Relaxed structures from a DFT study of a free-standing (011) film of 8 cation layers cut from polar orthorhombic (Pca21) HfO2; polar axis c, with 1 × (Cl⁻ added on the positive face and H⁺ added on the negative face) per 37 Å² cell

They can include metastable forms, forms that only their symmetry keeps from distorting, and reference structures, such as a clean host or a free molecule. Many lattices were held, and may come from another functional. Learned potentials proposed many of the starting structures, and made any amorphous part.

A film (1 Cl, 1 H, 16 Hf and 32 O atoms), relaxed in r2SCAN+rVV10:
50
Lattice="5.2247 0 0 0 7.1084 0 0 0 29.4" pbc="T T F"
Cl 5.155 6.577 6.981
O 4.023 1.72 9.106
Hf 0.129 0.163 9.22
O 1.335 1.813 9.193
O 3.513 4.372 9.628
O 0.856 5.257 9.632
Hf 0.01 3.379 9.674
Hf 2.757 1.667 10.731
O 3.931 6.914 10.744
Hf 2.445 5.341 10.952
O 1.308 0.16 11.087
O 4.466 2.669 11.421
O 1.655 3.36 11.389
O 3.866 5.106 12.593
Hf 5.024 7.024 12.646
O 3.229 0.953 12.926
O 1.263 5.433 12.888
Hf 0.177 3.593 12.96
O 0.663 1.549 13.516
O 3.971 3.336 14.436
Hf 2.794 5.215 14.449
Hf 2.442 1.721 14.601
O 1.394 3.635 14.708
O 4.558 6.355 14.677
O 1.947 6.863 15.273
O 3.84 1.552 16.201
Hf 5.036 3.397 16.318
Hf 0.16 7.083 16.373
O 1.218 1.834 16.486
O 3.281 4.572 16.475
O 0.661 5.1 17.004
O 3.975 6.853 17.942
Hf 2.763 1.646 18.025
Hf 2.409 5.26 18.142
O 1.369 0.042 18.266
O 4.51 2.827 18.312
O 1.884 3.305 18.803
O 3.805 5.105 19.755
Hf 5.043 6.917 19.755
O 3.304 1.003 19.987
O 1.212 5.36 20.049
Hf 0.086 3.504 20.133
O 0.665 1.507 20.522
Hf 2.697 5.122 21.515
Hf 2.373 1.677 21.58
O 3.848 3.244 21.584
O 4.587 6.244 21.767
O 1.412 3.558 21.866
O 2.098 6.931 22.348
H 0.047 6.452 22.419

A film (1 Cl, 1 H, 16 Hf and 32 O atoms), relaxed in r2SCAN+rVV10:
50
Lattice="5.2247 0 0 0 7.1084 0 0 0 29.5" pbc="T T F"
Cl 5.147 6.567 7.009
O 4.015 1.71 9.134
Hf 0.12 0.152 9.248
O 1.327 1.803 9.221
Hf 0.001 3.368 9.701
O 3.505 4.363 9.655
O 0.848 5.247 9.66
Hf 2.748 1.656 10.758
O 3.923 6.904 10.772
Hf 2.437 5.331 10.979
O 1.3 0.149 11.114
O 4.455 2.661 11.45
O 1.646 3.35 11.416
O 3.86 5.098 12.621
Hf 5.017 7.013 12.676
O 1.257 5.424 12.916
O 3.22 0.937 12.954
Hf 0.17 3.585 12.986
O 0.656 1.541 13.54
O 3.96 3.326 14.461
Hf 2.789 5.21 14.478
Hf 2.432 1.709 14.624
O 1.385 3.628 14.735
O 4.555 6.342 14.712
O 1.937 6.853 15.307
O 3.837 1.534 16.216
Hf 5.031 3.387 16.335
Hf 0.152 7.073 16.42
O 1.215 1.827 16.505
O 3.278 4.567 16.505
O 0.653 5.086 17.036
Hf 2.76 1.628 18.031
O 3.963 6.853 17.997
Hf 2.4 5.277 18.159
O 1.367 0.033 18.292
O 4.532 2.783 18.32
O 1.891 3.309 18.819
O 3.857 5.017 19.714
Hf 5 6.901 19.864
O 3.299 1.064 19.998
Hf 0.162 3.468 20.103
O 1.245 5.37 20.132
O 0.719 1.483 20.56
Hf 2.841 5.069 21.494
Hf 2.43 1.704 21.617
O 3.917 3.246 21.614
O 4.368 6.401 21.771
O 1.475 3.492 21.878
H 0.902 6.777 22.491
O 1.88 6.904 22.461
